Relaxed structures from a DFT study of a Si dangling bond (backed by three O) near the interface of SiO2 on Si(001) (model 2)

They can include metastable forms and reference structures, such as a clean host or a free molecule. Learned potentials proposed many of the starting structures, and made any amorphous part.

A reaction's end (H8O84Si167), relaxed in r2SCAN:
259
Lattice="12.1738 0 0 0 12.1738 0 0.0833 -0.0539 29.9199" pbc="T T T"
H 12.121 8.181 0.054
Si 9.066 6.951 0.205
Si 7.024 10.748 0.539
Si 4.105 5.249 0.665
O 7.849 7.936 0.659
Si 0.931 0.408 0.815
O 8.601 5.577 0.926
H 3.523 1.232 1.118
Si 10.058 3.009 1.087
O 3.861 6.8 1.055
Si 11.162 7.756 1.089
O 2.042 11.422 1.14
Si 4.909 1.761 1.218
Si 0.021 4.096 1.216
Si 10.906 11.643 1.256
Si 7.313 8.842 1.938
O 2.983 9.1 1.883
Si 6.144 0.054 2.211
Si 8.731 4.591 2.229
Si 1.131 2.335 2.295
Si 4.734 3.76 2.368
Si 3.538 7.65 2.412
Si 9.918 1.15 2.479
Si 12.052 6.067 2.46
Si 10.991 9.655 2.463
Si 2.51 10.564 2.452
Si 6.736 4.272 3.532
Si 5.585 7.999 3.504
Si 7.927 0.661 3.634
Si 9.029 9.187 3.618
Si 4.35 11.496 3.613
Si 2.954 3.004 3.678
Si 1.793 6.675 3.701
Si 10.271 5.457 3.818
Si 0.633 10.222 3.826
Si 11.644 1.812 3.873
Si 6.127 6.125 4.895
Si 3.675 1.163 4.974
Si 7.306 2.477 4.989
Si 2.389 4.838 5.05
Si 9.636 7.349 5.042
Si 4.936 9.713 5.014
Si 8.489 10.992 5.016
Si 0.046 12.106 5.127
Si 10.969 3.655 5.156
Si 1.219 8.429 5.166
Si 5.485 1.828 6.349
Si 4.289 5.478 6.307
Si 1.892 0.561 6.417
Si 9.11 3.033 6.425
Si 7.854 6.702 6.403
Si 11.499 7.886 6.431
Si 3.101 9.092 6.402
Si 6.702 10.358 6.403
Si 10.333 11.538 6.402
Si 0.615 4.269 6.484
Si 6.094 0.01 7.738
Si 4.88 3.658 7.716
Si 3.678 7.269 7.745
Si 9.737 1.192 7.761
Si 1.248 2.397 7.77
Si 8.498 4.872 7.764
Si 12.14 6.087 7.817
Si 7.277 8.529 7.767
Si 10.935 9.726 7.78
Si 2.482 10.918 7.774
Si 7.919 0.581 9.111
Si 11.583 1.775 9.118
Si 3.066 3.035 9.115
Si 6.686 4.247 9.125
Si 1.831 6.712 9.121
Si 5.463 7.915 9.132
Si 9.107 9.117 9.124
Si 0.62 10.33 9.114
Si 4.291 11.569 9.121
Si 10.317 5.459 9.154
Si 3.667 1.201 10.493
Si 7.288 2.387 10.466
Si 10.943 3.596 10.464
Si 2.441 4.872 10.457
Si 6.098 6.097 10.476
Si 9.725 7.314 10.491
Si 1.224 8.533 10.506
Si 4.869 9.754 10.492
Si 8.525 10.943 10.491
Si 12.194 12.131 10.51
Si 9.117 2.957 11.815
Si 0.6 4.247 11.789
Si 4.272 5.48 11.817
Si 6.696 10.365 11.844
Si 1.858 0.563 11.875
Si 5.484 1.789 11.868
Si 7.91 6.727 11.853
Si 11.544 7.936 11.854
Si 3.043 9.183 11.867
Si 10.363 11.5 11.871
Si 1.248 2.438 13.14
Si 8.5 4.822 13.093
Si 12.123 6.067 13.13
Si 3.687 7.332 13.141
Si 9.711 1.132 13.211
Si 4.902 3.655 13.176
Si 7.351 8.597 13.222
Si 10.979 9.718 13.324
Si 6.034 12.124 13.265
Si 2.43 10.941 13.35
Si 1.801 6.734 14.38
Si 11.598 1.79 14.452
Si 3.082 3.034 14.501
Si 6.74 4.264 14.528
Si 10.271 5.423 14.466
Si 5.517 7.955 14.512
Si 7.87 0.514 14.6
Si 9.136 9.161 14.707
Si 0.598 10.342 14.768
Si 4.267 11.497 14.751
Si 2.542 4.977 15.692
Si 10.97 3.596 15.778
Si 6.352 6.198 15.817
Si 7.398 2.441 15.852
Si 9.402 7.108 15.873
Si 12.148 0.14 16.02
Si 3.666 1.278 15.963
Si 1.158 8.344 15.974
Si 4.859 9.564 16.116
Si 8.488 10.981 16.161
O 7.867 6.648 16.438
Si 0.609 4.477 16.95
Si 4.221 6.026 17.032
Si 11.486 7.282 17.131
Si 5.565 1.982 17.199
Si 9.349 2.601 17.187
Si 10.1 0.274 17.254
Si 1.794 0.902 17.345
Si 3.211 8.219 17.291
Si 6.748 9.949 17.546
O 12.123 5.847 17.602
O 5.311 3.323 18.086
O 6.031 0.84 18.249
H 2.161 11.944 18.234
Si 1.454 2.989 18.51
O 11.336 8.079 18.532
O 9.133 3.374 18.645
Si 4.262 4.393 18.701
O 3.004 8.53 18.897
O 2.884 3.597 19.038
Si 6.022 11.6 19.02
O 9.899 10.162 19.178
O 8.836 7.842 19.433
Si 7.28 8.381 19.353
Si 10.485 11.653 19.412
O 6.259 7.105 19.493
Si 10.243 8.643 19.556
O 4.528 11.375 19.619
O 0.466 2.909 19.794
O 12.056 11.673 19.866
O 4.868 4.928 20.103
Si 8.899 3.206 20.244
O 7.062 11.69 20.266
O 7.886 1.976 20.497
Si 2.945 8.331 20.506
H 7.046 9.196 20.567
O 9.643 0.066 20.671
Si 5.38 6.356 20.653
O 2.325 0.029 20.804
O 1.449 7.909 20.949
Si 8.112 0.468 21.032
O 10.306 2.879 20.964
O 8.241 4.498 20.975
O 4.078 7.268 20.996
O 10.981 8.666 20.984
Si 3.655 11.277 20.973
Si 11.89 2.739 21.206
O 3.248 9.74 21.22
Si 0.75 12.094 21.183
Si 12.202 7.902 21.726
O 0.159 1.297 21.784
O 11.718 6.365 21.794
O 6.31 5.994 21.938
O 4.556 11.735 22.225
O 0.128 3.842 22.294
Si 7.336 4.782 22.305
O 0.66 10.96 22.303
H 7.921 0.356 22.48
O 6.577 3.408 22.74
H 9.046 8.265 22.801
Si 12.011 5.28 22.944
H 8.386 8.094 23.096
O 0.115 8.614 23.19
O 8.239 5.206 23.587
Si 12.221 10.192 23.568
O 1.152 5.784 23.714
Si 4.591 0.014 23.77
O 4.957 1.58 23.766
O 10.709 10.737 23.788
O 10.811 5.3 24.009
Si 6.114 2.642 24.093
O 3.132 11.911 24.416
Si 9.426 4.783 24.612
O 5.701 11.399 24.625
O 9.559 3.17 24.727
O 7.336 1.849 24.82
O 8.199 10.652 24.771
O 0.959 10.481 24.882
O 3.24 5.21 25.009
O 5.606 6.359 24.957
O 6.321 8.882 24.952
Si 9.724 11.093 25.023
O 5.504 3.749 25.088
O 9.674 0.535 25.228
Si 1.655 5.4 25.185
Si 6.722 10.396 25.349
Si 8.839 1.911 25.436
Si 4.747 5.099 25.499
Si 2.384 10.973 25.492
O 0.975 3.975 25.603
Si 6.048 7.605 25.885
O 3.315 9.706 25.879
O 9.204 5.455 26.072
O 1.286 6.618 26.193
O 10.3 10.174 26.221
O 2.916 2.454 26.549
O 7.383 7.248 26.723
O 0.453 1.553 26.812
Si 1.38 2.908 26.762
O 4.859 7.911 26.937
O 2.15 11.751 26.887
O 8.766 2.228 27.018
O 6.666 10.54 26.98
O 4.729 5.163 27.116
H 3.626 2.646 27.172
Si 8.28 6.023 27.272
Si 3.729 8.999 27.286
O 12.016 8.499 27.49
Si 1.091 7.429 27.584
Si 11.124 9.871 27.566
Si 0.899 0.229 27.669
O 7.305 4.813 27.759
O 12.001 11.208 27.846
O 2.423 8.298 27.928
O 5.43 2.918 28.078
O 1.145 3.69 28.141
Si 5.77 4.511 28.151
O 5.5 0.296 28.264
O 4.411 10.059 28.319
Si 5.828 10.869 28.357
O 9.279 0.149 28.491
Si 8.873 1.718 28.532
O 9.155 6.59 28.518
O 0.918 6.277 28.728
O 10.002 9.783 28.759
Si 5.861 1.676 29.041
O 1.268 0.742 29.164
O 7.455 1.82 29.296
Si 1.31 4.786 29.295
O 9.876 2.645 29.396
O 5.491 5.126 29.61
Si 9.389 11.091 29.58
O 2.881 4.72 29.749

A reaction's end (H8O84Si167), relaxed in r2SCAN:
259
Lattice="12.1738 0 0 0 12.1738 0 0.0833 -0.0539 29.9199" pbc="T T T"
H 12.122 8.18 0.055
Si 9.067 6.95 0.207
Si 7.026 10.747 0.541
Si 4.106 5.247 0.666
O 7.85 7.935 0.66
Si 0.932 0.408 0.817
O 8.602 5.576 0.928
H 3.524 1.23 1.118
Si 10.059 3.009 1.09
O 3.863 6.799 1.055
Si 11.163 7.755 1.09
O 2.043 11.422 1.14
Si 4.91 1.759 1.218
Si 0.022 4.096 1.217
Si 10.907 11.643 1.258
Si 7.315 8.841 1.939
O 2.984 9.1 1.883
Si 6.145 0.053 2.212
Si 8.732 4.59 2.231
Si 1.131 2.334 2.297
Si 4.735 3.757 2.369
Si 3.539 7.65 2.412
Si 9.919 1.15 2.481
Si 12.053 6.067 2.461
Si 10.992 9.655 2.464
Si 2.511 10.564 2.452
Si 6.737 4.272 3.533
Si 5.586 7.999 3.504
Si 7.927 0.661 3.635
Si 9.03 9.187 3.619
Si 4.351 11.496 3.614
Si 2.955 3.004 3.679
Si 1.794 6.675 3.702
Si 10.272 5.458 3.819
Si 0.634 10.222 3.826
Si 11.645 1.812 3.874
Si 6.127 6.125 4.895
Si 3.675 1.163 4.975
Si 7.306 2.477 4.989
Si 2.39 4.838 5.05
Si 9.637 7.349 5.043
Si 4.937 9.713 5.014
Si 8.49 10.992 5.016
Si 0.047 12.106 5.128
Si 10.97 3.655 5.157
Si 1.22 8.429 5.166
Si 5.485 1.829 6.349
Si 4.289 5.478 6.307
Si 1.892 0.562 6.417
Si 9.11 3.033 6.425
Si 7.854 6.702 6.403
Si 11.499 7.886 6.431
Si 3.101 9.092 6.402
Si 6.702 10.358 6.404
Si 10.333 11.538 6.402
Si 0.616 4.269 6.485
Si 6.094 0.011 7.738
Si 4.88 3.658 7.716
Si 3.678 7.27 7.745
Si 9.737 1.192 7.761
Si 1.249 2.397 7.77
Si 8.498 4.872 7.764
Si 12.141 6.088 7.817
Si 7.277 8.529 7.767
Si 10.936 9.727 7.78
Si 2.482 10.918 7.774
Si 7.92 0.583 9.111
Si 11.583 1.777 9.117
Si 3.066 3.037 9.115
Si 6.686 4.248 9.125
Si 1.831 6.713 9.12
Si 5.463 7.916 9.132
Si 9.107 9.118 9.124
Si 0.619 10.331 9.113
Si 4.291 11.571 9.12
Si 10.317 5.46 9.154
Si 3.667 1.203 10.492
Si 7.288 2.388 10.466
Si 10.942 3.598 10.463
Si 2.441 4.873 10.457
Si 6.098 6.098 10.476
Si 9.724 7.315 10.49
Si 1.224 8.534 10.505
Si 4.869 9.756 10.491
Si 8.525 10.944 10.49
Si 12.194 12.132 10.51
Si 9.117 2.959 11.814
Si 0.599 4.248 11.788
Si 4.272 5.482 11.816
Si 6.696 10.367 11.843
Si 1.858 0.565 11.874
Si 5.484 1.79 11.868
Si 7.909 6.729 11.852
Si 11.543 7.938 11.853
Si 3.042 9.185 11.865
Si 10.362 11.502 11.87
Si 1.247 2.439 13.138
Si 8.498 4.823 13.093
Si 12.121 6.069 13.129
Si 3.686 7.335 13.14
Si 9.711 1.133 13.211
Si 4.902 3.657 13.175
Si 7.35 8.6 13.22
Si 10.979 9.72 13.323
Si 2.429 10.943 13.348
Si 6.034 12.125 13.264
Si 1.799 6.737 14.377
Si 11.598 1.793 14.451
Si 3.079 3.037 14.498
Si 6.739 4.264 14.53
Si 10.269 5.427 14.464
Si 5.516 7.959 14.51
Si 7.871 0.515 14.599
Si 9.135 9.164 14.706
Si 4.266 11.499 14.749
Si 0.598 10.346 14.766
Si 2.539 4.98 15.689
Si 10.966 3.599 15.776
Si 6.351 6.201 15.814
Si 7.397 2.439 15.854
Si 9.4 7.111 15.873
Si 12.149 0.143 16.019
Si 3.663 1.281 15.958
Si 1.157 8.348 15.97
Si 4.859 9.568 16.117
Si 8.489 10.983 16.16
O 7.866 6.652 16.436
Si 0.604 4.483 16.946
Si 4.22 6.034 17.024
Si 11.486 7.288 17.129
Si 5.559 1.983 17.195
Si 9.349 2.602 17.188
Si 10.102 0.274 17.254
Si 1.795 0.909 17.344
Si 3.208 8.222 17.288
Si 6.748 9.956 17.545
O 12.12 5.853 17.601
O 5.306 3.333 18.068
H 2.164 11.954 18.236
O 6.011 0.844 18.254
Si 1.451 2.999 18.506
O 11.339 8.09 18.529
O 9.133 3.374 18.647
Si 4.262 4.403 18.692
O 2.994 8.522 18.895
O 2.877 3.618 19.027
Si 6.018 11.602 19.022
O 9.896 10.164 19.186
Si 7.285 8.389 19.349
O 8.838 7.839 19.419
Si 10.487 11.655 19.412
O 6.256 7.121 19.497
Si 10.243 8.643 19.554
O 4.531 11.351 19.628
O 0.469 2.914 19.794
O 12.059 11.672 19.866
O 4.875 4.936 20.09
Si 8.9 3.211 20.246
O 7.061 11.699 20.265
O 7.885 1.984 20.503
Si 2.933 8.322 20.503
H 7.07 9.203 20.568
O 9.646 0.075 20.667
Si 5.379 6.362 20.651
O 2.331 0.026 20.811
H 4.308 2.07 20.775
H 5.043 2.142 20.841
O 1.436 7.894 20.943
Si 8.114 0.472 21.032
O 10.308 2.884 20.965
O 8.242 4.504 20.975
O 4.07 7.264 20.995
O 10.97 8.655 20.987
Si 3.655 11.261 20.98
Si 11.893 2.74 21.205
O 3.226 9.73 21.22
Si 0.754 12.093 21.182
Si 12.193 7.895 21.728
O 0.162 1.297 21.78
O 11.708 6.358 21.803
O 6.308 5.996 21.937
O 4.557 11.694 22.241
O 0.132 3.838 22.299
Si 7.342 4.792 22.307
O 0.658 10.959 22.303
H 7.926 0.357 22.48
O 6.594 3.415 22.754
Si 12.013 5.275 22.95
O 0.117 8.612 23.189
O 8.253 5.229 23.58
Si 12.224 10.19 23.568
O 1.157 5.783 23.714
Si 4.597 0.003 23.776
O 4.968 1.568 23.751
O 10.713 10.735 23.79
O 10.822 5.29 24.024
Si 6.115 2.636 24.095
O 3.138 11.916 24.427
Si 9.427 4.785 24.613
O 5.706 11.397 24.639
O 9.545 3.17 24.721
O 7.331 1.843 24.831
O 8.205 10.639 24.767
O 0.964 10.48 24.881
O 3.242 5.219 25.012
O 5.618 6.347 24.96
O 6.324 8.876 24.953
Si 9.726 11.09 25.023
O 5.491 3.737 25.088
O 9.669 0.533 25.228
Si 1.657 5.401 25.186
Si 8.836 1.91 25.438
Si 6.728 10.388 25.351
Si 4.748 5.094 25.501
Si 2.386 10.972 25.495
O 0.981 3.974 25.604
Si 6.051 7.598 25.885
O 3.317 9.704 25.879
O 9.202 5.453 26.074
O 1.282 6.618 26.194
O 10.302 10.175 26.224
O 2.92 2.453 26.553
O 7.383 7.247 26.73
O 0.457 1.552 26.813
Si 1.384 2.907 26.763
O 4.857 7.903 26.931
O 2.15 11.745 26.892
O 8.774 2.229 27.02
O 6.678 10.532 26.984
O 4.731 5.157 27.119
H 3.631 2.643 27.175
Si 8.28 6.021 27.276
Si 3.732 8.995 27.284
O 12.018 8.501 27.493
Si 1.092 7.429 27.585
Si 11.125 9.871 27.57
Si 0.901 0.228 27.671
O 7.307 4.81 27.763
O 12 11.21 27.85
O 2.425 8.296 27.928
O 5.431 2.914 28.079
O 1.146 3.69 28.142
Si 5.772 4.506 28.154
O 5.507 0.291 28.263
O 4.419 10.052 28.316
Si 5.835 10.864 28.357
O 9.281 0.149 28.493
Si 8.876 1.718 28.533
O 9.157 6.587 28.52
O 0.919 6.277 28.73
O 10.002 9.782 28.761
Si 5.863 1.671 29.041
O 1.268 0.743 29.166
O 7.457 1.819 29.295
Si 1.311 4.785 29.296
O 9.878 2.645 29.398
O 5.492 5.123 29.613
Si 9.391 11.091 29.582
O 2.881 4.719 29.75

A reaction's end (H8O84Si167), relaxed in r2SCAN:
259
Lattice="12.1738 0 0 0 12.1738 0 0.0833 -0.0539 29.9199" pbc="T T T"
H 12.121 8.181 0.054
Si 9.066 6.951 0.205
Si 7.024 10.748 0.539
Si 4.106 5.249 0.665
O 7.85 7.935 0.659
Si 0.932 0.408 0.815
O 8.602 5.577 0.926
H 3.524 1.232 1.117
Si 10.058 3.009 1.087
O 3.862 6.8 1.055
Si 11.162 7.756 1.089
O 2.042 11.422 1.14
Si 4.909 1.761 1.219
Si 0.022 4.097 1.216
Si 10.906 11.643 1.256
Si 7.314 8.842 1.938
O 2.984 9.1 1.883
Si 6.144 0.054 2.211
Si 8.732 4.591 2.229
Si 1.131 2.335 2.295
Si 4.734 3.76 2.369
Si 3.538 7.65 2.412
Si 9.918 1.15 2.479
Si 12.052 6.068 2.46
Si 10.991 9.655 2.463
Si 2.511 10.564 2.452
Si 6.737 4.272 3.532
Si 5.585 7.999 3.504
Si 7.927 0.661 3.634
Si 9.03 9.187 3.618
Si 4.35 11.496 3.614
Si 2.954 3.005 3.678
Si 1.794 6.675 3.702
Si 10.271 5.458 3.818
Si 0.634 10.222 3.826
Si 11.645 1.812 3.873
Si 6.127 6.125 4.895
Si 3.675 1.163 4.974
Si 7.306 2.477 4.989
Si 2.389 4.838 5.05
Si 9.636 7.348 5.043
Si 4.936 9.713 5.014
Si 8.489 10.992 5.016
Si 0.046 12.106 5.127
Si 10.97 3.655 5.156
Si 1.22 8.429 5.166
Si 5.485 1.828 6.349
Si 4.289 5.478 6.307
Si 1.892 0.562 6.417
Si 9.11 3.033 6.425
Si 7.854 6.702 6.403
Si 11.499 7.885 6.431
Si 3.101 9.092 6.402
Si 6.702 10.358 6.404
Si 10.333 11.538 6.402
Si 0.615 4.269 6.485
Si 6.094 0.01 7.738
Si 4.88 3.658 7.716
Si 3.678 7.269 7.745
Si 9.737 1.192 7.761
Si 1.249 2.397 7.77
Si 8.499 4.872 7.764
Si 12.14 6.087 7.817
Si 7.278 8.529 7.768
Si 10.936 9.726 7.78
Si 2.482 10.918 7.774
Si 7.92 0.582 9.111
Si 11.583 1.776 9.118
Si 3.066 3.035 9.116
Si 6.687 4.247 9.125
Si 1.831 6.712 9.121
Si 5.463 7.915 9.132
Si 9.107 9.117 9.125
Si 0.62 10.33 9.114
Si 4.291 11.569 9.121
Si 10.318 5.459 9.154
Si 3.667 1.201 10.493
Si 7.288 2.387 10.466
Si 10.943 3.596 10.464
Si 2.441 4.872 10.457
Si 6.098 6.097 10.477
Si 9.725 7.314 10.491
Si 1.224 8.533 10.506
Si 4.87 9.754 10.492
Si 8.526 10.943 10.491
Si 12.194 12.131 10.511
Si 9.117 2.957 11.815
Si 0.601 4.247 11.789
Si 4.272 5.48 11.817
Si 6.696 10.365 11.844
Si 1.858 0.563 11.875
Si 5.484 1.789 11.868
Si 7.91 6.727 11.853
Si 11.544 7.936 11.854
Si 3.043 9.184 11.867
Si 10.363 11.5 11.871
Si 1.248 2.438 13.14
Si 8.5 4.822 13.093
Si 12.123 6.067 13.131
Si 3.687 7.332 13.142
Si 9.711 1.132 13.212
Si 4.902 3.655 13.176
Si 7.351 8.597 13.222
Si 10.979 9.718 13.324
Si 6.034 12.124 13.265
Si 2.43 10.941 13.351
Si 1.801 6.734 14.38
Si 11.598 1.79 14.452
Si 3.082 3.034 14.501
Si 6.74 4.264 14.529
Si 10.271 5.423 14.466
Si 5.517 7.955 14.512
Si 7.87 0.514 14.6
Si 9.136 9.161 14.707
Si 0.598 10.343 14.768
Si 4.267 11.497 14.751
Si 2.542 4.977 15.692
Si 10.97 3.596 15.778
Si 6.352 6.198 15.817
Si 7.399 2.441 15.853
Si 9.402 7.108 15.873
Si 12.147 0.14 16.02
Si 3.666 1.279 15.963
Si 1.158 8.344 15.974
Si 4.859 9.564 16.117
Si 8.487 10.98 16.161
O 7.867 6.648 16.438
Si 0.609 4.477 16.951
Si 4.221 6.026 17.032
Si 11.486 7.282 17.131
Si 5.565 1.982 17.199
Si 9.35 2.601 17.187
Si 10.1 0.273 17.254
Si 1.794 0.902 17.345
Si 3.211 8.219 17.291
Si 6.748 9.948 17.546
O 12.123 5.847 17.603
O 5.311 3.323 18.086
O 6.032 0.84 18.249
H 2.161 11.944 18.234
Si 1.454 2.99 18.51
O 11.335 8.08 18.531
O 9.134 3.374 18.646
Si 4.262 4.393 18.702
O 3.005 8.53 18.897
O 2.883 3.597 19.038
Si 6.022 11.601 19.02
O 9.897 10.162 19.179
O 8.835 7.841 19.434
Si 7.279 8.381 19.353
Si 10.484 11.653 19.413
O 6.259 7.105 19.493
Si 10.242 8.642 19.556
O 4.528 11.375 19.619
O 0.466 2.908 19.794
O 12.055 11.672 19.867
O 4.868 4.928 20.103
Si 8.899 3.207 20.244
O 7.061 11.69 20.266
O 7.886 1.977 20.497
Si 2.946 8.331 20.506
H 7.045 9.196 20.567
O 9.643 0.067 20.671
Si 5.38 6.356 20.653
O 2.325 0.028 20.804
O 1.449 7.91 20.948
Si 8.111 0.468 21.032
O 10.306 2.88 20.965
O 8.241 4.499 20.975
O 4.078 7.268 20.996
O 10.981 8.665 20.984
Si 3.655 11.277 20.973
Si 11.89 2.739 21.206
O 3.249 9.74 21.22
Si 0.75 12.094 21.182
Si 12.203 7.902 21.726
O 0.159 1.297 21.784
O 11.72 6.364 21.794
O 6.31 5.994 21.939
O 4.556 11.736 22.225
O 0.129 3.841 22.294
Si 7.337 4.782 22.305
O 0.66 10.959 22.303
H 7.921 0.358 22.48
O 6.577 3.408 22.74
H 9.038 8.273 22.803
Si 12.012 5.28 22.944
H 8.374 8.087 23.08
O 0.115 8.613 23.19
O 8.239 5.205 23.588
Si 12.221 10.191 23.568
O 1.153 5.784 23.714
Si 4.591 0.014 23.77
O 4.957 1.58 23.767
O 10.71 10.737 23.788
O 10.811 5.3 24.008
Si 6.115 2.642 24.093
O 3.133 11.911 24.416
Si 9.427 4.784 24.612
O 5.701 11.399 24.625
O 9.56 3.17 24.728
O 7.337 1.849 24.82
O 8.2 10.653 24.771
O 0.96 10.481 24.882
O 3.241 5.21 25.009
O 5.607 6.359 24.957
O 6.322 8.882 24.952
Si 9.725 11.093 25.023
O 5.505 3.749 25.088
O 9.674 0.536 25.228
Si 1.656 5.4 25.185
Si 6.723 10.396 25.348
Si 8.84 1.911 25.437
Si 4.747 5.099 25.499
Si 2.384 10.973 25.492
O 0.975 3.975 25.604
Si 6.048 7.605 25.885
O 3.315 9.706 25.879
O 9.205 5.455 26.072
O 1.288 6.618 26.193
O 10.3 10.174 26.221
O 2.917 2.453 26.55
O 7.383 7.248 26.723
O 0.453 1.554 26.813
Si 1.381 2.908 26.762
O 4.86 7.912 26.937
O 2.15 11.75 26.887
O 8.767 2.228 27.018
O 6.667 10.54 26.98
O 4.73 5.163 27.117
H 3.627 2.647 27.172
Si 8.28 6.024 27.272
Si 3.73 8.999 27.286
O 12.017 8.5 27.489
Si 1.092 7.43 27.584
Si 11.125 9.871 27.566
Si 0.9 0.229 27.669
O 7.306 4.814 27.759
O 12.001 11.208 27.846
O 2.424 8.298 27.929
O 5.432 2.918 28.078
O 1.147 3.69 28.141
Si 5.771 4.511 28.151
O 5.501 0.296 28.264
O 4.412 10.059 28.319
Si 5.829 10.869 28.357
O 9.28 0.149 28.491
Si 8.874 1.718 28.532
O 9.155 6.59 28.518
O 0.919 6.277 28.728
O 10.002 9.783 28.759
Si 5.862 1.676 29.041
O 1.268 0.742 29.165
O 7.456 1.82 29.296
Si 1.31 4.786 29.295
O 9.877 2.645 29.396
O 5.492 5.126 29.611
Si 9.39 11.091 29.58
O 2.881 4.721 29.749
